Relaxed surfaces of Ti4N5 (I4/m)

Miller indices refer to the conventional cell with roughly a = 6.7 Å, c = 4.2 Å. A slab's termination, or an adsorbate's site, needn't be the most stable one. Unless it was free, the lattice is the bulk crystal's, which may come from another functional.

A (211) slab (20 N and 16 Ti atoms), relaxed in r2SCAN with the first 18 atoms held:
36
Lattice="5.1395 0 0 -2.4929 7.3733 0 0 0 25.431" pbc="T T F"
Ti 1.692 0.014 10.835
Ti -0.861 4.364 10.905
Ti 1.846 5.923 10.887
Ti 1.785 2.899 10.956
N -1.608 5.94 12.026
N 3.478 2.913 12.103
N 0.824 4.371 12.055
N 0.992 1.456 12.151
N 0.93 7.26 12.18
Ti 2.677 1.463 13.302
Ti 0.03 2.928 13.251
Ti 2.616 7.277 13.32
Ti 0.123 5.813 13.371
N 4.363 1.48 14.441
N 1.816 5.827 14.518
N -0.838 7.284 14.471
N 1.761 2.8 14.595
N -0.67 4.369 14.566
N 4.267 1.492 7.473
Ti 0.605 1.507 8.629
Ti 3.499 0.056 8.684
Ti 3.473 2.903 8.664
N 2.486 1.476 9.556
N -0.013 2.976 9.609
N 2.64 7.367 9.641
N 2.681 4.324 9.746
N 0.172 6.026 9.71
Ti 3.588 2.912 15.727
Ti 1.074 4.144 15.694
Ti -1.868 5.824 15.656
Ti 1.231 1.22 15.875
N 2.641 4.382 16.682
N 2.855 1.416 16.913
N 0.097 2.694 16.866
N -2.204 7.318 16.987
Ti 4.424 1.257 17.767

A (211) slab (20 N and 16 Ti atoms), relaxed in r2SCAN with the first 18 atoms held:
36
Lattice="5.1395 0 0 -2.4929 7.3733 0 0 0 25.431" pbc="T T F"
N 4.267 1.492 6.223
Ti 3.499 0.056 7.434
Ti 0.605 1.507 7.379
Ti 3.473 2.903 7.414
N 2.486 1.476 8.306
N -0.013 2.976 8.359
N 2.64 7.367 8.391
N 2.681 4.324 8.496
N 0.172 6.026 8.46
Ti 1.692 0.014 9.585
Ti 1.846 5.923 9.637
Ti 1.785 2.899 9.706
Ti -0.861 4.364 9.655
N 0.824 4.371 10.805
N -1.608 5.94 10.776
N 0.992 1.456 10.901
N 3.478 2.913 10.853
N 0.93 7.26 10.93
Ti 0.011 2.892 11.937
Ti 2.718 1.44 12.037
Ti 2.65 7.351 12.009
Ti 0.129 5.772 12.152
N 4.35 1.485 13.098
N -0.822 7.252 13.229
N 1.766 5.81 13.303
N 1.833 2.735 13.391
N -0.606 4.376 13.415
Ti -1.882 5.816 14.393
Ti 3.638 2.909 14.492
Ti 1.118 4.093 14.451
Ti 1.344 1.176 14.659
N 2.687 4.35 15.44
N 0.162 2.641 15.614
N 2.928 1.373 15.682
N -2.144 7.282 15.749
Ti 4.502 1.219 16.527

A (211) slab (20 N and 16 Ti atoms), relaxed in r2SCAN with the first 18 atoms held:
36
Lattice="5.1395 0 0 -2.4929 7.3733 0 0 0 25.431" pbc="T T F"
Ti 4.424 1.257 6.414
N -2.204 7.318 7.194
N 2.855 1.416 7.268
N 0.097 2.694 7.315
N 2.641 4.382 7.499
Ti 1.231 1.22 8.306
Ti 3.588 2.912 8.454
Ti 1.074 4.144 8.487
Ti -1.868 5.824 8.525
N 1.761 2.8 9.585
N -0.67 4.369 9.615
N 4.363 1.48 9.74
N 1.816 5.827 9.663
N -0.838 7.284 9.71
Ti 0.123 5.813 10.81
Ti 2.677 1.463 10.879
Ti 0.03 2.928 10.93
Ti 2.616 7.277 10.861
N 0.983 1.457 12.015
N 0.929 7.279 12
N 3.476 2.922 12.063
N 0.871 4.392 12.134
N -1.587 5.928 12.137
Ti 1.734 0.013 13.232
Ti 1.849 2.952 13.156
Ti -0.798 4.465 13.337
Ti 1.813 5.816 13.282
N 2.689 4.327 14.435
N 0.155 5.98 14.44
N 2.631 7.352 14.505
N 2.483 1.467 14.597
N -0.017 2.977 14.564
Ti 3.504 0.042 15.452
Ti 0.612 1.481 15.486
Ti 3.485 2.884 15.493
N 4.276 1.453 16.659

A (211) slab with Cl added as an adsorbate (1 Cl, 40 N and 32 Ti atoms), relaxed in r2SCAN with the first 36 atoms held:
73
Lattice="2.6466 7.3733 0 -10.2789 0 0 0 0 25.431" pbc="T T F"
Ti -5.855 1.257 6.414
Ti -0.716 1.257 6.414
N -7.343 7.318 7.194
N -2.204 7.318 7.194
N -7.424 1.416 7.268
N -2.285 1.416 7.268
N -5.042 2.694 7.315
N 0.097 2.694 7.315
N -7.638 4.382 7.499
N -2.499 4.382 7.499
Ti -9.048 1.22 8.306
Ti -3.908 1.22 8.306
Ti -6.691 2.912 8.454
Ti -1.552 2.912 8.454
Ti -4.066 4.144 8.487
Ti 1.074 4.144 8.487
Ti -7.007 5.824 8.525
Ti -1.868 5.824 8.525
N -8.518 2.8 9.585
N -3.378 2.8 9.585
N -5.809 4.369 9.615
N -0.67 4.369 9.615
N -5.916 1.48 9.74
N -0.777 1.48 9.74
N -3.324 5.827 9.663
N 1.816 5.827 9.663
N -5.978 7.284 9.71
N -0.838 7.284 9.71
Ti -5.016 5.813 10.81
Ti 0.123 5.813 10.81
Ti -7.602 1.463 10.879
Ti -2.462 1.463 10.879
Ti -5.109 2.928 10.93
Ti 0.03 2.928 10.93
Ti -7.663 7.277 10.861
Ti -2.523 7.277 10.861
N -9.29 1.465 12.01
N -4.155 1.461 12.021
N -4.205 7.282 11.997
N 0.928 7.278 11.987
N -6.806 2.928 12.056
N -1.665 2.908 12.066
N -4.269 4.393 12.144
N 0.856 4.396 12.131
N -6.723 5.934 12.13
N -1.593 5.948 12.155
Ti -8.418 2.964 13.131
Ti -8.541 0.016 13.233
Ti -3.272 2.948 13.154
Ti -3.453 0.035 13.283
Ti -3.312 5.81 13.293
Ti 1.807 5.838 13.258
Ti -5.931 4.484 13.353
Ti -0.777 4.46 13.402
N -0.025 0.008 14.446
N -7.597 4.349 14.409
N -2.448 4.318 14.402
N -4.985 5.998 14.42
N 0.162 5.979 14.422
N -5.124 0.009 14.565
N -7.798 1.476 14.573
N -2.677 1.474 14.62
N -5.19 2.989 14.591
N -0.028 3.023 14.612
Ti -1.609 0.039 15.441
Ti -6.736 0.061 15.45
Ti -9.677 1.517 15.454
Ti -6.848 2.903 15.487
Ti -4.518 1.621 15.644
Ti -1.746 2.877 15.585
N -0.815 1.357 16.629
N -6.112 1.487 16.655
Cl -3.377 3.077 17.358

A (211) slab with Cl added as an adsorbate (1 Cl, 40 N and 32 Ti atoms), relaxed in r2SCAN with the first 36 atoms held:
73
Lattice="2.6466 7.3733 0 -10.2789 0 0 0 0 25.431" pbc="T T F"
N -6.011 1.492 6.223
N -0.872 1.492 6.223
Ti -6.78 0.056 7.434
Ti -1.641 0.056 7.434
Ti -9.674 1.507 7.379
Ti -4.534 1.507 7.379
Ti -6.806 2.903 7.414
Ti -1.666 2.903 7.414
N -7.793 1.476 8.306
N -2.654 1.476 8.306
N -5.153 2.976 8.359
N -0.013 2.976 8.359
N -2.499 7.367 8.391
N 2.64 7.367 8.391
N -7.598 4.324 8.496
N -2.459 4.324 8.496
N -4.968 6.026 8.46
N 0.172 6.026 8.46
Ti -8.587 0.014 9.585
Ti -3.447 0.014 9.585
Ti -3.293 5.923 9.637
Ti 1.846 5.923 9.637
Ti -8.494 2.899 9.706
Ti -3.354 2.899 9.706
Ti -6.001 4.364 9.655
Ti -0.861 4.364 9.655
N -4.316 4.371 10.805
N 0.824 4.371 10.805
N -6.747 5.94 10.776
N -1.608 5.94 10.776
N -9.287 1.456 10.901
N -4.147 1.456 10.901
N -6.801 2.913 10.853
N -1.662 2.913 10.853
N -4.209 7.26 10.93
N 0.93 7.26 10.93
Ti 0.018 2.888 11.945
Ti -7.557 1.448 12.037
Ti -2.423 1.444 12.04
Ti -5.12 2.893 11.95
Ti -7.623 7.342 12.017
Ti -2.486 7.339 12.023
Ti -4.982 5.776 12.202
Ti 0.147 5.774 12.19
N -5.923 1.482 13.082
N -0.791 1.483 13.079
N -5.965 7.239 13.222
N -0.824 7.241 13.218
N -3.366 5.826 13.304
N 1.773 5.816 13.301
N -8.446 2.72 13.39
N -3.305 2.727 13.388
N -5.719 4.369 13.416
N -0.581 4.368 13.416
Ti -7.019 5.812 14.414
Ti -1.876 5.818 14.425
Ti -6.627 2.868 14.54
Ti -1.501 2.884 14.512
Ti -4.025 4.058 14.484
Ti 1.123 4.065 14.467
Ti -8.91 1.168 14.691
Ti -3.8 1.164 14.689
N -7.576 4.338 15.431
N -2.433 4.326 15.429
N -4.962 2.617 15.602
N 0.175 2.621 15.612
N -7.33 1.367 15.654
N -2.178 1.367 15.666
N -7.281 7.275 15.744
N -2.103 7.261 15.731
Ti -5.771 1.172 16.62
Ti -0.628 1.204 16.556
Cl -5.854 1.174 18.883

A (211) slab with OH added as an adsorbate (1 H, 40 N, 1 O and 32 Ti atoms), relaxed in r2SCAN with the first 36 atoms held:
74
Lattice="2.6466 7.3733 0 -10.2789 0 0 0 0 25.431" pbc="T T F"
Ti -5.855 1.257 6.414
Ti -0.716 1.257 6.414
N -7.343 7.318 7.194
N -2.204 7.318 7.194
N -7.424 1.416 7.268
N -2.285 1.416 7.268
N -5.042 2.694 7.315
N 0.097 2.694 7.315
N -7.638 4.382 7.499
N -2.499 4.382 7.499
Ti -9.048 1.22 8.306
Ti -3.908 1.22 8.306
Ti -6.691 2.912 8.454
Ti -1.552 2.912 8.454
Ti -4.066 4.144 8.487
Ti 1.074 4.144 8.487
Ti -7.007 5.824 8.525
Ti -1.868 5.824 8.525
N -8.518 2.8 9.585
N -3.378 2.8 9.585
N -5.809 4.369 9.615
N -0.67 4.369 9.615
N -5.916 1.48 9.74
N -0.777 1.48 9.74
N -3.324 5.827 9.663
N 1.816 5.827 9.663
N -5.978 7.284 9.71
N -0.838 7.284 9.71
Ti -5.016 5.813 10.81
Ti 0.123 5.813 10.81
Ti -7.602 1.463 10.879
Ti -2.462 1.463 10.879
Ti -5.109 2.928 10.93
Ti 0.03 2.928 10.93
Ti -7.663 7.277 10.861
Ti -2.523 7.277 10.861
N -9.297 1.461 12.018
N -4.149 1.466 12.012
N -4.212 7.276 11.985
N 0.937 7.283 11.995
N -6.805 2.907 12.062
N -1.665 2.93 12.06
N -4.284 4.395 12.134
N 0.871 4.396 12.142
N -1.583 5.935 12.131
N -6.735 5.945 12.156
Ti -8.411 2.946 13.144
Ti -3.279 2.963 13.136
Ti -3.405 0.02 13.243
Ti -8.593 0.035 13.279
Ti -3.327 5.835 13.253
Ti 1.827 5.808 13.29
Ti -5.913 4.458 13.412
Ti -0.792 4.485 13.35
N -7.595 4.312 14.409
N -2.454 4.352 14.415
N -4.98 5.972 14.422
N 0.167 6.008 14.425
N -5.157 0.007 14.45
N -10.255 0.018 14.564
N -7.807 1.458 14.574
N -2.66 1.483 14.585
N -5.17 3.021 14.617
N -0.04 3.008 14.6
Ti -6.747 0.031 15.425
Ti -1.577 0.075 15.448
Ti -4.548 1.527 15.467
Ti -1.703 2.908 15.488
Ti -6.93 2.858 15.577
Ti -9.627 1.661 15.661
N -5.982 1.35 16.644
N -0.944 1.499 16.667
O -8.445 2.785 16.93
H -8.224 2.423 17.792

A (211) slab with OH added as an adsorbate (1 H, 40 N, 1 O and 32 Ti atoms), relaxed in r2SCAN with the first 36 atoms held:
74
Lattice="2.6466 7.3733 0 -10.2789 0 0 0 0 25.431" pbc="T T F"
N -6.011 1.492 6.223
N -0.872 1.492 6.223
Ti -6.78 0.056 7.434
Ti -1.641 0.056 7.434
Ti -9.674 1.507 7.379
Ti -4.534 1.507 7.379
Ti -6.806 2.903 7.414
Ti -1.666 2.903 7.414
N -7.793 1.476 8.306
N -2.654 1.476 8.306
N -5.153 2.976 8.359
N -0.013 2.976 8.359
N -2.499 7.367 8.391
N 2.64 7.367 8.391
N -7.598 4.324 8.496
N -2.459 4.324 8.496
N -4.968 6.026 8.46
N 0.172 6.026 8.46
Ti -8.587 0.014 9.585
Ti -3.447 0.014 9.585
Ti -3.293 5.923 9.637
Ti 1.846 5.923 9.637
Ti -8.494 2.899 9.706
Ti -3.354 2.899 9.706
Ti -6.001 4.364 9.655
Ti -0.861 4.364 9.655
N -4.316 4.371 10.805
N 0.824 4.371 10.805
N -6.747 5.94 10.776
N -1.608 5.94 10.776
N -9.287 1.456 10.901
N -4.147 1.456 10.901
N -6.801 2.913 10.853
N -1.662 2.913 10.853
N -4.209 7.26 10.93
N 0.93 7.26 10.93
Ti -5.121 2.888 11.944
Ti -7.564 1.443 12.043
Ti -2.418 1.448 12.036
Ti 0.018 2.894 11.951
Ti -7.626 7.34 12.024
Ti -2.484 7.341 12.016
Ti -4.995 5.775 12.186
Ti 0.158 5.776 12.201
N -5.931 1.483 13.08
N -0.784 1.482 13.082
N -5.964 7.242 13.219
N -0.826 7.237 13.22
N -3.366 5.814 13.3
N 1.773 5.83 13.304
N -8.444 2.727 13.39
N -3.308 2.721 13.386
N -5.723 4.369 13.416
N -0.579 4.369 13.416
Ti -7.015 5.817 14.423
Ti -1.878 5.81 14.411
Ti -6.641 2.888 14.51
Ti -1.487 2.863 14.548
Ti -4.015 4.068 14.461
Ti 1.111 4.054 14.489
Ti -8.942 1.165 14.695
Ti -3.771 1.17 14.685
N -7.573 4.327 15.433
N -2.438 4.34 15.432
N -2.203 1.37 15.648
N -4.964 2.626 15.61
N 0.179 2.619 15.603
N -7.322 1.371 15.673
N -7.227 7.25 15.744
N -2.143 7.273 15.743
Ti -5.763 1.206 16.546
Ti -0.638 1.147 16.631
O -0.763 1.132 18.472
H -0.314 0.632 19.153
